Relaxed surfaces of Ti5B8Hg (Pmmm)

Miller indices refer to the conventional cell with roughly a = 3.0 Å, b = 3.2 Å, c = 14.2 Å. A slab's termination, or an adsorbate's site, needn't be the most stable one. Unless it was free, the lattice is the bulk crystal's, which may come from another functional.

A (001) slab (8 B, 1 Hg and 5 Ti atoms), relaxed in r2SCAN with the first 5 atoms held:
14
Lattice="3.0299 0 0 0 3.2298 0 0 0 26.948" pbc="T T F"
B 1.515 1.615 11.648
Ti 0 0 12.521
B 1.515 1.615 13.395
B 0 1.615 14.259
Ti 1.515 0 15.153
Ti 0 0 7.399
B 1.515 1.615 8.122
B 0 1.615 9.015
Ti 1.515 0 9.894
B 0 1.615 10.784
B 0 1.615 16.032
B 1.515 1.615 16.878
Ti 0 0 17.713
Hg 1.515 1.615 19.696
